Relaxed structures from a DFT study of interstitial O at the coincidence interface of NiAl(110) with O-terminated α-quartz SiO2(0001)

They can include metastable forms and reference structures, such as a clean host or a free molecule. Learned potentials proposed many of the starting structures, and made any amorphous part.

A periodic cell (Al92Ni92O97Si40), relaxed in r2SCAN with the first 54 atoms held:
321
Lattice="8.5906 0 0 0 20.2483 0 -0.2055 -1.1179 22.9978" pbc="T T T"
Al 0.323 1.729 0.011
Al 5.979 9.548 0.025
Al 0.394 13.598 -0.001
Ni 4.376 11.595 0.145
Ni 4.623 15.631 0.084
Ni 7.573 15.771 0.084
Al 6.074 5.73 0.183
Ni 1.766 19.882 0.2
Ni 4.412 19.917 0.238
Ni 7.407 20.069 0.189
Ni 7.306 3.6 0.286
Ni 2.131 4.267 0.263
Ni 1.568 7.398 0.301
Ni 7.726 11.599 0.334
Ni 4.506 3.777 0.377
Ni 7.671 7.635 0.387
Ni 3.167 9.546 0.438
Ni 1.755 11.624 0.533
O 2.204 10.683 20.132
Si 1.721 12.199 20.113
Si 6.151 -0.818 20.418
Si 1.805 7.101 20.401
Si 5.924 9.851 20.381
Si 6.051 14.707 20.443
Si 1.688 17.089 20.406
Si 5.831 4.633 20.533
Si 1.35 2.234 20.606
O 5.475 0.411 21.19
O 1.165 8.38 21.202
O 6.087 8.532 21.294
O 2.344 15.921 21.348
O 1.01 3.581 21.419
O 5.422 11.062 21.354
O 6.557 13.489 21.383
O 5.229 15.69 21.448
O 6.41 18.176 21.432
O 2.326 6.003 21.451
Al 2.36 9.73 21.535
O 0.728 17.831 21.503
O 6.87 3.853 21.569
O 1.46 12.817 21.64
O 1.416 0.973 21.668
O 4.889 5.296 21.715
Al -0.101 4.444 22.546
Al 3.287 5 22.596
Al 5.874 12.322 22.563
Al 5.809 16.915 22.613
Al 5.644 0.659 22.918
Al 0.334 8.46 22.94
Al 3.006 16.685 22.894
Al 0.069 16.781 22.876
Al 2.833 0.674 22.972
Al 2.891 12.56 22.989
Ni 1.487 14.754 22.977
Ni 4.697 13.733 1.822
Ni 4.659 17.787 1.837
Ni 7.373 17.809 1.771
Ni 7.424 13.735 1.92
Al 3.172 15.742 1.942
Ni 1.735 17.767 1.901
Ni 7.422 1.646 2.007
Al 0.361 3.651 2.036
Al 0.327 15.731 1.969
Al 6.056 15.757 1.976
Al 0.266 19.818 2.046
Ni 1.719 1.552 2.066
Ni 4.567 1.605 2.078
Ni 7.555 5.65 2.065
Ni 4.493 5.668 2.063
Al 6.004 7.645 2.078
Al 3.197 7.731 2.051
Ni 7.478 9.66 2.053
Al 6.044 11.709 2.068
Ni 1.755 13.702 2.1
Al 3.125 19.809 2.123
Al 6.002 19.859 2.062
Al 6.001 3.654 2.203
Ni 1.766 5.7 2.184
Ni 4.721 9.705 2.184
Al 3.271 11.687 2.249
Al 3.114 3.587 2.251
Al 0.372 7.695 2.265
Ni 1.688 9.721 2.308
Al 0.278 11.715 2.319
Al 0.267 17.761 3.915
Al 3.183 17.765 3.939
Al 6.026 13.741 4.046
Ni 1.749 15.739 3.959
Ni 7.453 15.744 4.001
Ni 4.616 15.765 3.98
Al 6.036 17.781 3.962
Al 0.276 1.585 4.095
Al 3.139 1.573 4.138
Al 6.035 1.585 4.113
Ni 7.491 3.612 4.116
Al 0.315 5.635 4.141
Al 6.029 5.625 4.103
Ni 4.604 7.639 4.071
Ni 7.434 7.637 4.095
Al 0.293 13.741 4.113
Al 3.216 13.738 4.081
Ni 1.684 19.805 4.07
Ni 4.599 19.796 4.065
Ni 7.456 19.801 4.067
Ni 1.68 3.602 4.18
Ni 4.589 3.6 4.17
Al 3.161 5.632 4.166
Ni 1.799 7.681 4.169
Al 0.279 9.692 4.206
Al 3.217 9.686 4.189
Al 6.059 9.678 4.155
Ni 1.776 11.705 4.231
Ni 4.661 11.703 4.225
Ni 7.411 11.734 4.224
Ni 1.717 17.785 5.873
Al 0.356 15.733 6.047
Al 3.131 15.746 6.041
Al 6.025 15.75 6.046
Ni 7.49 17.745 5.979
Ni 4.568 17.79 5.997
Ni 4.605 1.597 6.147
Ni 7.483 5.631 6.136
Al 6.023 7.633 6.117
Al 0.303 7.66 6.144
Ni 1.765 13.689 6.149
Al 0.293 19.797 6.109
Al 3.132 19.812 6.078
Al 6.031 19.8 6.082
Ni 1.679 1.573 6.184
Ni 7.477 1.567 6.186
Al 0.297 3.611 6.215
Al 3.12 3.599 6.168
Al 6.066 3.586 6.179
Ni 1.708 5.649 6.183
Ni 4.611 5.589 6.152
Al 3.198 7.643 6.153
Ni 1.752 9.682 6.187
Ni 4.626 9.671 6.216
Ni 7.448 9.676 6.157
Al 0.285 11.708 6.231
Al 3.209 11.701 6.219
Ni 4.607 13.739 6.154
Ni 7.452 13.739 6.171
Al 6.043 11.73 6.266
Ni 4.487 15.784 8.032
Ni 7.575 15.755 8.019
Al 0.362 17.756 7.95
Al 3.074 17.779 7.953
Al 6.03 17.756 7.96
Al 3.147 1.569 8.11
Ni 4.539 3.585 8.143
Al 3.159 5.624 8.139
Al 6.08 5.604 8.106
Ni 1.772 7.649 8.123
Ni 4.612 7.642 8.149
Ni 7.433 7.651 8.095
Ni 4.541 19.776 8.057
Ni 7.475 19.78 8.129
Al 6.04 1.508 8.168
Al 0.281 1.569 8.242
Al 0.274 5.664 8.232
Al 0.267 9.682 8.152
Al 3.189 9.662 8.194
Al 6.068 9.688 8.152
Ni 1.782 11.673 8.2
Al 0.356 13.714 8.154
Al 3.196 13.712 8.205
Al 5.945 13.821 8.243
Ni 1.719 19.83 8.214
Ni 1.721 3.612 8.299
Ni 7.539 3.588 8.27
Ni 4.601 11.699 8.314
Ni 1.782 15.686 8.33
Ni 7.399 11.77 8.405
Ni 6.077 15.857 9.844
Ni 4.546 17.763 9.759
Ni 7.478 17.838 9.786
Ni 7.473 13.825 9.935
Ni 4.553 1.571 10.005
Ni 1.783 5.636 10.024
Ni 4.662 5.68 9.962
Ni 1.666 9.547 9.964
Ni 4.705 9.627 10.025
Ni 1.684 17.831 9.955
Ni 1.827 1.579 10.061
Al 5.958 3.577 10.076
Ni 7.375 5.548 10.15
Ni 0.275 7.571 10.06
Ni 7.454 9.57 10.058
Ni 1.741 13.792 10.107
Ni 7.391 1.642 10.162
Al 6.095 7.635 10.217
Ni 5.925 19.725 10.172
Al 0.135 -0.391 10.346
Al 0.236 15.886 10.309
Al 3.296 -0.501 10.446
Al 3.17 7.644 10.417
Al 0.271 11.697 10.379
Al 3.31 15.832 10.386
Al 3.243 3.653 10.499
Al 3.287 11.538 10.472
Al 0.398 3.585 10.622
Al 6.055 11.701 10.639
O 1.784 12.166 11.197
O 4.589 12.353 11.662
O 3.267 14.626 11.715
Al 6.029 17.522 11.661
O 7.614 11.409 11.77
O 0.193 15.333 12.008
Al 5.543 0.877 12.097
Al 0.938 8.076 12.186
Al 1.379 18.368 12.18
O 0.326 -0.43 12.322
O 3.643 4.137 12.265
O 0.652 4.207 12.317
Al 5.265 5.395 12.285
O 7.073 5.604 12.298
O 2.769 7.971 12.28
O 2.926 19.217 12.541
O 7.127 1.445 12.618
Si 3.987 13.541 12.688
O 4.632 17.189 12.683
O 7.251 17.371 12.898
O 0.511 9.506 13.046
O 4.476 1.726 13.171
Si 8.355 5.213 13.18
O 4.975 6.844 13.163
Si 8.178 10.792 13.215
Si 8.234 16.177 13.238
Si 8.292 0.664 13.378
Si 4.04 18.443 13.436
Si 4.025 3.183 13.526
Si 3.83 7.852 13.534
O 5.215 14.269 13.488
O 0.625 6.638 13.689
O 1.019 17.229 13.672
O 5.255 19.531 13.724
O 3.018 12.778 13.781
O 0.807 1.703 13.925
O 5.306 4.193 13.948
O 0.419 12.003 13.901
O 4.446 9.288 13.966
O 6.856 10.398 14.035
O 7.618 15.192 14.373
O 7.803 4.618 14.603
O 7.659 -0.14 14.656
O 2.938 3.099 14.712
Si 1.802 12.213 14.723
O 2.983 7.231 14.766
Si 6.141 14.598 14.784
O 3.314 17.945 14.801
Si 5.719 9.671 14.893
Si 6.167 -0.57 15.097
Si 1.838 17.393 15.132
Si 1.735 2.112 15.177
Si 6.328 4.414 15.23
Si 1.454 6.971 15.155
O 2.073 10.789 15.479
O 6.278 8.321 15.604
O 6.293 13.205 15.581
O 1.747 15.924 15.706
O 2.221 0.714 15.824
O 0.933 8.342 15.835
O 5.476 15.702 15.776
O 1.542 13.309 15.883
O 6.143 18.274 15.85
O 5.466 0.573 15.983
O 5.844 5.712 16.039
O 5.28 10.741 16.009
O 6.238 3.094 16.123
O 1.41 5.68 16.109
O 1.157 18.498 16.073
O 0.977 2.999 16.301
Si 1.55 9.688 16.559
Si 6.052 7.174 16.713
Si 5.728 12.144 16.663
Si 1.581 14.674 16.715
Si 5.762 16.975 16.738
Si 1.707 -0.423 16.851
Si 5.677 1.831 16.962
Si 1.24 4.389 17.084
O 4.385 12.683 17.371
O 2.822 9.258 17.451
O 0.362 10.281 17.485
O 0.194 14.803 17.537
O 4.254 2.219 17.625
O 7.385 7.08 17.633
O 4.754 7.493 17.606
O 4.405 17.23 17.59
O 0.455 0.128 17.684
O 6.9 11.93 17.733
O 2.872 14.773 17.676
O 7.052 16.754 17.689
O 2.975 -0.802 17.758
O -0.116 4.652 17.936
O 2.577 4.236 18.019
O 6.752 1.44 18.078
Si 3.841 13.744 18.449
Si 3.862 8.547 18.451
Si 8.049 11.139 18.525
Si 8.138 15.909 18.53
Si 3.87 18.395 18.593
Si 3.598 3.183 18.741
Si 7.952 5.994 18.685
Si 8.038 0.763 18.762
O 0.802 16.763 19.09
O 4.821 9.607 19.197
O 0.368 12.287 19.24
O 5.114 14.417 19.16
O 5.207 19.069 19.156
O 0.654 6.568 19.428
O 0.183 1.959 19.545
O 4.845 3.89 19.506
O 3.054 7.693 19.568
O 7.34 10.204 19.64
O 2.935 13.09 19.588
O 6.745 5.649 19.698
O 7.591 -0.398 19.781
O 2.765 2.329 19.827
O 7.417 15.322 19.837
O 2.965 17.903 19.831

A periodic cell (Al92Ni92O97Si40), relaxed in r2SCAN with the first 54 atoms held:
321
Lattice="8.5906 0 0 0 20.2483 0 -0.2055 -1.1179 22.9978" pbc="T T T"
Al 0.323 1.729 0.011
Al 5.979 9.548 0.025
Al 0.394 13.598 -0.001
Ni 4.376 11.595 0.145
Ni 4.623 15.631 0.084
Ni 7.573 15.771 0.084
Al 6.074 5.73 0.183
Ni 1.766 19.882 0.2
Ni 4.412 19.917 0.238
Ni 7.407 20.069 0.189
Ni 7.306 3.6 0.286
Ni 2.131 4.267 0.263
Ni 1.568 7.398 0.301
Ni 7.726 11.599 0.334
Ni 4.506 3.777 0.377
Ni 7.671 7.635 0.387
Ni 3.167 9.546 0.438
Ni 1.755 11.624 0.533
O 2.204 10.683 20.132
Si 1.721 12.199 20.113
Si 6.151 -0.818 20.418
Si 1.805 7.101 20.401
Si 5.924 9.851 20.381
Si 6.051 14.707 20.443
Si 1.688 17.089 20.406
Si 5.831 4.633 20.533
Si 1.35 2.234 20.606
O 5.475 0.411 21.19
O 1.165 8.38 21.202
O 6.087 8.532 21.294
O 2.344 15.921 21.348
O 1.01 3.581 21.419
O 5.422 11.062 21.354
O 6.557 13.489 21.383
O 5.229 15.69 21.448
O 6.41 18.176 21.432
O 2.326 6.003 21.451
Al 2.36 9.73 21.535
O 0.728 17.831 21.503
O 6.87 3.853 21.569
O 1.46 12.817 21.64
O 1.416 0.973 21.668
O 4.889 5.296 21.715
Al -0.101 4.444 22.546
Al 3.287 5 22.596
Al 5.874 12.322 22.563
Al 5.809 16.915 22.613
Al 5.644 0.659 22.918
Al 0.334 8.46 22.94
Al 3.006 16.685 22.894
Al 0.069 16.781 22.876
Al 2.833 0.674 22.972
Al 2.891 12.56 22.989
Ni 1.487 14.754 22.977
Ni 4.699 13.736 1.819
Ni 4.659 17.794 1.838
Ni 7.376 17.816 1.772
Ni 7.424 13.74 1.912
Al 3.173 15.75 1.938
Ni 1.736 17.773 1.906
Ni 7.425 1.653 2.007
Al 0.362 3.66 2.033
Al 0.328 15.739 1.967
Al 6.058 15.766 1.97
Al 0.269 19.824 2.048
Ni 1.72 1.565 2.061
Ni 4.566 1.612 2.076
Ni 4.496 5.675 2.071
Ni 7.556 5.657 2.071
Al 3.197 7.737 2.058
Al 6.008 7.65 2.086
Ni 7.48 9.664 2.058
Al 6.045 11.712 2.065
Ni 1.757 13.707 2.093
Al 3.123 19.818 2.124
Al 6.003 19.868 2.062
Al 6.001 3.666 2.204
Ni 1.767 5.703 2.187
Ni 4.722 9.709 2.189
Al 3.273 11.69 2.246
Al 3.118 3.599 2.251
Al 0.375 7.702 2.269
Ni 1.693 9.726 2.313
Al 0.281 11.72 2.316
Al 0.273 17.776 3.925
Al 3.181 17.78 3.946
Al 6.028 13.758 4.036
Ni 1.754 15.745 3.955
Ni 4.624 15.789 3.967
Ni 7.449 15.767 3.99
Al 6.038 17.802 3.959
Al 0.281 1.599 4.091
Al 3.139 1.589 4.136
Al 6.035 1.605 4.11
Ni 7.497 3.627 4.112
Al 6.034 5.643 4.111
Ni 4.606 7.657 4.085
Ni 7.444 7.654 4.108
Al 0.287 13.758 4.095
Al 3.233 13.756 4.063
Ni 1.686 19.812 4.082
Ni 4.598 19.815 4.065
Ni 7.459 19.821 4.068
Ni 1.682 3.615 4.171
Ni 4.588 3.622 4.171
Al 0.322 5.653 4.153
Al 3.16 5.653 4.175
Ni 1.801 7.696 4.18
Al 0.29 9.709 4.214
Al 3.216 9.704 4.2
Al 6.065 9.692 4.161
Ni 1.783 11.73 4.225
Ni 4.667 11.719 4.217
Ni 7.413 11.75 4.216
Ni 1.723 17.797 5.913
Al 0.344 15.765 6.023
Al 3.153 15.775 6.02
Al 6.027 15.779 6.039
Ni 4.577 17.821 5.997
Ni 7.481 17.779 5.982
Ni 4.601 1.631 6.139
Ni 7.489 5.669 6.145
Al 6.029 7.663 6.129
Ni 1.78 13.738 6.098
Ni 7.442 13.766 6.148
Al 0.292 19.825 6.115
Al 3.136 19.84 6.083
Al 6.033 19.832 6.08
Ni 1.68 1.602 6.176
Ni 7.483 1.601 6.177
Al 0.303 3.646 6.212
Al 3.118 3.632 6.171
Al 6.069 3.621 6.176
Ni 4.607 5.621 6.161
Ni 1.716 5.699 6.207
Al 0.315 7.701 6.167
Al 3.195 7.682 6.176
Ni 1.752 9.739 6.218
Ni 4.634 9.698 6.224
Ni 7.465 9.709 6.165
Al 0.293 11.739 6.22
Al 3.217 11.734 6.212
Ni 4.621 13.762 6.153
Al 6.052 11.752 6.26
Ni 4.492 15.808 8.027
Ni 7.576 15.789 8.009
Al 0.345 17.805 7.962
Al 3.094 17.825 7.963
Al 6.028 17.784 7.966
Al 6.034 1.55 8.144
Al 3.149 1.599 8.104
Ni 4.54 3.618 8.143
Al 6.09 5.636 8.114
Ni 7.437 7.705 8.116
Al 0.344 13.761 8.076
Ni 4.553 19.808 8.058
Ni 7.463 19.816 8.135
Ni 1.722 -0.394 8.226
Al 0.286 1.596 8.236
Al 0.276 5.702 8.232
Al 3.155 5.656 8.165
Ni 1.782 7.722 8.191
Ni 4.621 7.664 8.166
Al 0.29 9.72 8.203
Al 3.196 9.701 8.202
Al 6.085 9.718 8.154
Ni 1.783 11.753 8.203
Al 3.211 13.75 8.172
Al 5.97 13.843 8.247
Ni 1.773 15.774 8.2
Ni 1.72 3.643 8.305
Ni 7.543 3.618 8.265
Ni 4.625 11.712 8.309
Ni 7.438 11.779 8.384
Ni 6.084 15.843 9.848
Ni 4.552 17.754 9.77
Ni 7.464 17.845 9.797
Ni 7.546 13.83 9.939
Ni 4.561 1.585 9.996
Ni 1.747 5.645 10.049
Ni 4.679 5.687 9.969
Ni 4.725 9.646 10.007
Ni 1.698 13.863 9.953
Ni 1.686 17.823 9.956
Ni 1.837 1.587 10.056
Ni 7.366 1.635 10.128
Al 5.965 3.592 10.078
Ni 0.264 7.595 10.071
Ni 1.726 9.592 10.052
Ni 7.429 9.609 10.093
Ni 7.402 5.556 10.158
Al 6.113 7.644 10.231
Ni 5.918 19.733 10.176
Al 0.128 -0.38 10.346
Al 0.238 15.9 10.331
Al 3.299 -0.497 10.432
Al 3.179 7.631 10.41
Al 3.307 11.655 10.396
Al 0.332 11.833 10.418
Al 3.293 15.807 10.365
Al 3.244 3.67 10.499
Al 0.389 3.564 10.621
Al 6.064 11.749 10.585
O 1.805 11.2 11.229
O 4.578 12.364 11.642
O 7.628 11.246 11.68
O 3.188 14.564 11.686
Al 6.014 17.52 11.671
O 0.171 15.365 12.034
Al 5.542 0.893 12.093
Al 0.932 7.972 12.214
Al 1.368 18.371 12.184
O 0.314 -0.424 12.312
O 3.634 4.143 12.272
O 0.643 4.154 12.326
Al 5.266 5.384 12.293
O 7.072 5.567 12.318
O 2.77 7.964 12.271
O 2.91 19.214 12.552
O 7.106 1.446 12.666
Si 3.959 13.532 12.68
O 4.605 17.179 12.676
O 7.218 17.393 12.925
O 0.41 9.344 13.109
O 4.447 1.72 13.157
Si 8.352 5.159 13.193
O 4.986 6.848 13.151
Si 8.161 10.689 13.173
Si 8.204 16.2 13.26
Si 8.279 0.651 13.392
Si 4.024 18.434 13.44
Si 4.008 3.176 13.527
Si 3.827 7.839 13.529
O 5.165 14.278 13.49
O 0.64 6.578 13.693
O 2.977 12.744 13.736
O 0.992 17.248 13.687
O 5.242 19.514 13.734
O 0.412 11.927 13.811
O 0.798 1.683 13.941
O 5.293 4.181 13.958
O 4.423 9.276 13.976
O 6.808 10.418 13.995
O 7.578 15.199 14.379
O 7.8 4.577 14.619
O 7.66 -0.179 14.661
O 2.926 3.088 14.717
Si 1.763 12.172 14.679
O 2.985 7.196 14.753
Si 6.105 14.598 14.785
O 3.304 17.927 14.806
Si 5.71 9.665 14.883
Si 6.161 -0.589 15.099
Si 1.827 17.38 15.139
Si 1.731 2.092 15.188
Si 6.318 4.401 15.237
Si 1.462 6.935 15.161
O 2.04 10.764 15.458
O 6.289 8.321 15.59
O 6.262 13.198 15.567
O 1.73 15.899 15.684
O 2.224 0.691 15.824
O 1.486 13.286 15.822
O 5.444 15.692 15.787
O 0.944 8.302 15.85
O 6.127 18.261 15.865
O 5.471 0.566 15.98
O 5.846 5.714 16.028
O 5.279 10.726 16.01
O 6.219 3.093 16.145
O 1.419 5.647 16.114
O 1.16 18.473 16.104
O 0.978 2.97 16.323
Si 1.546 9.664 16.555
Si 6.059 7.175 16.703
Si 5.729 12.13 16.659
Si 1.565 14.639 16.681
Si 5.752 16.961 16.748
Si 1.711 -0.437 16.861
Si 5.673 1.817 16.97
Si 1.24 4.365 17.097
O 2.831 9.261 17.441
O 4.396 12.65 17.395
O 0.363 10.256 17.488
O 0.195 14.784 17.53
O 4.25 2.194 17.639
O 7.39 7.072 17.626
O 4.762 7.499 17.597
O 2.869 14.722 17.626
O 4.4 17.213 17.611
O 0.461 0.121 17.692
O 6.921 11.925 17.707
O 7.053 16.732 17.683
O 2.984 -0.804 17.764
O -0.115 4.643 17.945
O 2.578 4.22 18.03
O 6.753 1.427 18.081
Si 3.865 8.546 18.445
Si 3.841 13.732 18.445
Si 8.055 11.131 18.518
Si 8.144 15.893 18.524
Si 3.872 18.391 18.601
Si 3.602 3.169 18.75
Si 7.952 5.991 18.684
Si 8.041 0.758 18.765
O 0.808 16.748 19.088
O 4.819 9.604 19.199
O 0.373 12.28 19.232
O 5.106 14.421 19.159
O 5.213 19.065 19.155
O 0.651 6.566 19.431
O 0.185 1.96 19.542
O 4.85 3.882 19.507
O 3.051 7.689 19.558
O 7.337 10.207 19.636
O 2.931 13.099 19.592
O 6.742 5.65 19.695
O 7.594 -0.399 19.788
O 2.771 2.321 19.84
O 7.42 15.311 19.833
O 2.963 17.91 19.84

A periodic cell (Al92Ni92O97Si40), relaxed in r2SCAN with the first 54 atoms held:
321
Lattice="8.5906 0 0 0 20.2483 0 -0.2055 -1.1179 22.9978" pbc="T T T"
Al 0.323 1.729 0.011
Al 5.979 9.548 0.025
Al 0.394 13.598 -0.001
Ni 4.376 11.595 0.145
Ni 4.623 15.631 0.084
Ni 7.573 15.771 0.084
Al 6.074 5.73 0.183
Ni 1.766 19.882 0.2
Ni 4.412 19.917 0.238
Ni 7.407 20.069 0.189
Ni 7.306 3.6 0.286
Ni 2.131 4.267 0.263
Ni 1.568 7.398 0.301
Ni 7.726 11.599 0.334
Ni 4.506 3.777 0.377
Ni 7.671 7.635 0.387
Ni 3.167 9.546 0.438
Ni 1.755 11.624 0.533
O 2.204 10.683 20.132
Si 1.721 12.199 20.113
Si 6.151 -0.818 20.418
Si 1.805 7.101 20.401
Si 5.924 9.851 20.381
Si 6.051 14.707 20.443
Si 1.688 17.089 20.406
Si 5.831 4.633 20.533
Si 1.35 2.234 20.606
O 5.475 0.411 21.19
O 1.165 8.38 21.202
O 6.087 8.532 21.294
O 2.344 15.921 21.348
O 1.01 3.581 21.419
O 5.422 11.062 21.354
O 6.557 13.489 21.383
O 5.229 15.69 21.448
O 6.41 18.176 21.432
O 2.326 6.003 21.451
Al 2.36 9.73 21.535
O 0.728 17.831 21.503
O 6.87 3.853 21.569
O 1.46 12.817 21.64
O 1.416 0.973 21.668
O 4.889 5.296 21.715
Al -0.101 4.444 22.546
Al 3.287 5 22.596
Al 5.874 12.322 22.563
Al 5.809 16.915 22.613
Al 5.644 0.659 22.918
Al 0.334 8.46 22.94
Al 3.006 16.685 22.894
Al 0.069 16.781 22.876
Al 2.833 0.674 22.972
Al 2.891 12.56 22.989
Ni 1.487 14.754 22.977
Ni 4.701 13.734 1.818
Ni 4.662 17.792 1.836
Ni 7.377 17.814 1.773
Ni 7.427 13.74 1.913
Al 3.177 15.748 1.941
Ni 1.74 17.772 1.905
Ni 7.423 1.653 2.006
Al 0.364 3.658 2.034
Al 0.329 15.739 1.967
Al 6.059 15.763 1.975
Al 0.271 19.824 2.047
Ni 1.723 1.563 2.063
Ni 4.571 1.61 2.076
Ni 4.498 5.677 2.066
Ni 7.555 5.653 2.066
Al 3.199 7.738 2.055
Al 6.01 7.652 2.082
Ni 7.482 9.666 2.057
Al 6.048 11.714 2.066
Ni 1.758 13.71 2.094
Al 3.127 19.818 2.124
Al 6.005 19.864 2.061
Al 6.002 3.664 2.203
Ni 1.771 5.703 2.184
Ni 4.724 9.713 2.186
Al 3.27 11.692 2.248
Al 3.121 3.596 2.255
Al 0.371 7.701 2.264
Ni 1.688 9.723 2.309
Al 0.284 11.722 2.317
Al 0.276 17.777 3.923
Al 3.188 17.78 3.943
Al 6.034 13.754 4.04
Ni 1.753 15.754 3.952
Ni 4.625 15.78 3.979
Ni 7.46 15.762 3.997
Al 6.044 17.795 3.964
Al 0.28 1.599 4.087
Al 3.153 1.589 4.138
Al 6.04 1.6 4.109
Ni 7.491 3.624 4.113
Al 0.314 5.647 4.139
Al 6.036 5.642 4.109
Ni 4.616 7.66 4.077
Ni 7.442 7.654 4.106
Al 0.298 13.757 4.106
Al 3.222 13.751 4.074
Ni 1.689 19.819 4.077
Ni 4.61 19.81 4.066
Ni 7.461 19.816 4.067
Ni 1.683 3.62 4.179
Ni 4.605 3.62 4.179
Al 3.174 5.647 4.167
Ni 1.796 7.684 4.162
Al 0.286 9.705 4.215
Al 3.213 9.7 4.191
Al 6.072 9.694 4.158
Ni 1.774 11.722 4.236
Ni 4.667 11.714 4.214
Ni 7.425 11.752 4.216
Ni 1.727 17.807 5.894
Al 0.361 15.758 6.039
Al 3.143 15.765 6.023
Al 6.04 15.768 6.04
Ni 4.581 17.809 5.999
Ni 7.5 17.775 5.992
Ni 1.679 1.595 6.147
Ni 7.486 5.654 6.141
Al 3.203 7.673 6.131
Al 6.04 7.66 6.136
Ni 1.77 13.725 6.148
Ni 4.618 13.754 6.146
Al 0.304 19.817 6.118
Al 3.147 19.834 6.075
Al 6.042 19.819 6.09
Ni 4.64 1.618 6.151
Ni 7.474 1.585 6.175
Al 0.3 3.632 6.222
Al 3.135 3.62 6.168
Al 6.08 3.61 6.204
Ni 4.633 5.609 6.17
Ni 1.707 5.672 6.157
Al 0.306 7.687 6.16
Ni 1.745 9.72 6.211
Ni 4.639 9.695 6.205
Ni 7.466 9.696 6.187
Al 0.299 11.731 6.238
Al 3.208 11.726 6.21
Al 6.055 11.748 6.237
Ni 7.467 13.758 6.165
Al 3.102 17.796 7.949
Ni 4.493 15.801 8.013
Ni 7.594 15.768 8.018
Al 0.362 17.781 7.975
Al 6.038 17.771 7.958
Al 3.136 1.6 8.055
Al 3.146 5.649 8.1
Al 6.088 5.642 8.135
Ni 1.807 7.703 8.1
Ni 4.593 7.681 8.122
Ni 4.542 19.804 8.063
Ni 7.493 19.792 8.14
Al 6.066 1.545 8.21
Al 0.314 1.577 8.204
Ni 4.546 3.609 8.185
Al 0.295 5.706 8.208
Ni 7.438 7.695 8.161
Al 0.295 9.709 8.204
Al 3.192 9.701 8.175
Al 6.064 9.71 8.171
Al 0.365 13.739 8.154
Al 3.224 13.736 8.191
Al 5.968 13.838 8.23
Ni 1.766 19.825 8.227
Ni 1.737 3.637 8.31
Ni 7.578 3.62 8.334
Ni 1.799 11.744 8.257
Ni 4.634 11.717 8.256
Ni 7.399 11.782 8.345
Ni 1.79 15.711 8.267
Ni 6.062 15.836 9.829
Ni 4.572 17.789 9.771
Ni 7.436 17.838 9.806
Ni 4.589 5.751 9.921
Ni 7.493 13.819 9.945
Ni 1.732 17.773 9.944
Ni 4.472 1.539 9.962
Ni 1.852 1.571 10.038
Ni 1.795 5.675 10.004
Ni 0.399 7.69 10.043
Ni 4.657 9.67 10.017
Ni 5.939 -0.472 10.108
Ni 7.531 1.57 10.136
Al 6.012 3.669 10.103
Ni 7.436 5.757 10.125
Ni 7.439 9.598 10.089
Ni 1.742 9.757 10.051
Ni 1.803 13.663 10.105
Al 0.238 -0.449 10.31
Al 6.011 7.689 10.251
Al 3.261 11.647 10.34
Al 0.3 11.766 10.32
Al 0.245 15.877 10.293
Al 3.109 7.715 10.434
Al 3.323 15.82 10.352
Al 3.234 3.684 10.537
Al 3.337 -0.509 10.591
Al 0.403 3.608 10.562
Al 6.041 11.743 10.56
O 4.567 12.353 11.62
O 3.145 14.535 11.639
O 7.624 11.295 11.684
Al 5.946 17.383 11.677
O 6.01 3.555 11.875
Al 5.573 1.789 12.019
O 0.164 15.304 11.985
O 7.154 5.847 12.2
Al 0.938 8.02 12.23
Al 1.385 18.262 12.165
O 0.36 -0.534 12.293
O 7.204 1.264 12.314
O 3.496 4.132 12.305
O 0.566 4.174 12.266
Al 5.379 5.237 12.284
O 2.755 7.96 12.309
O 2.921 19.157 12.509
Si 3.933 13.51 12.646
O 4.549 17.101 12.705
O 7.183 17.305 12.897
O 4.982 6.785 13.001
Si 8.316 5.228 13.116
O 0.428 9.413 13.097
Si 8.126 10.723 13.172
Si 8.182 16.122 13.222
Si 8.257 0.569 13.289
O 4.528 1.851 13.4
Si 3.852 7.74 13.514
O 5.112 14.271 13.475
Si 4.003 18.382 13.462
Si 3.892 3.286 13.635
O 0.66 6.592 13.672
O 2.939 12.711 13.685
O 0.959 17.169 13.667
O 0.387 11.951 13.815
O 5.171 19.425 13.812
O 0.699 1.658 13.895
O 4.437 9.171 14.007
O 6.776 10.408 13.978
O 5.06 4.372 14.154
O 7.561 15.113 14.333
O 7.665 4.627 14.49
O 7.576 -0.156 14.569
O 2.734 3.138 14.737
O 3.039 7.056 14.743
Si 1.749 12.166 14.673
Si 6.07 14.575 14.765
O 3.228 17.883 14.8
Si 5.712 9.625 14.889
Si 6.117 -0.606 15.1
Si 1.497 6.883 15.138
Si 1.754 17.355 15.139
Si 1.591 2.08 15.172
Si 6.258 4.442 15.269
O 2.032 10.754 15.437
O 6.349 8.311 15.603
O 6.199 13.175 15.551
O 1.653 15.894 15.727
O 2.144 0.695 15.799
O 1.016 8.272 15.816
O 1.506 13.277 15.822
O 5.453 15.7 15.758
O 6.193 18.263 15.913
O 5.473 0.54 16.024
O 5.265 10.69 16.008
O 6.235 3.082 16.108
O 1.357 5.598 16.084
O 1.086 18.478 16.065
O 5.932 5.719 16.177
O 0.827 2.934 16.327
Si 1.558 9.648 16.537
Si 5.715 12.096 16.655
Si 1.567 14.615 16.704
Si 5.776 16.95 16.747
Si 1.675 -0.452 16.836
Si 6.105 7.212 16.761
Si 5.681 1.823 16.961
Si 1.174 4.327 17.083
O 2.838 9.283 17.442
O 4.398 12.601 17.428
O 0.361 10.223 17.467
O 4.259 2.212 17.629
O 4.78 7.543 17.607
O 0.218 14.717 17.589
O 2.903 14.707 17.601
O 4.427 17.201 17.616
O 2.967 -0.847 17.706
O 0.449 0.102 17.702
O 7.422 7.16 17.706
O 6.94 11.904 17.668
O 7.07 16.667 17.674
O 8.429 4.658 17.944
O 2.524 4.172 17.998
O 6.757 1.458 18.089
Si 3.851 13.716 18.447
Si 3.861 8.567 18.453
Si 8.062 11.109 18.499
Si 8.158 15.859 18.539
Si 3.87 18.386 18.583
Si 3.59 3.172 18.739
Si 7.948 6.006 18.705
Si 8.035 0.764 18.764
O 0.814 16.732 19.088
O 4.804 9.626 19.215
O 0.378 12.256 19.22
O 5.117 14.41 19.155
O 5.197 19.076 19.158
O 0.19 1.96 19.54
O 4.827 3.91 19.5
O 0.664 6.532 19.45
O 3.044 7.697 19.553
O 7.331 10.199 19.621
O 2.92 13.115 19.594
O 6.735 5.665 19.71
O 7.589 -0.394 19.789
O 2.774 2.322 19.843
O 2.955 17.913 19.824
O 7.427 15.313 19.858
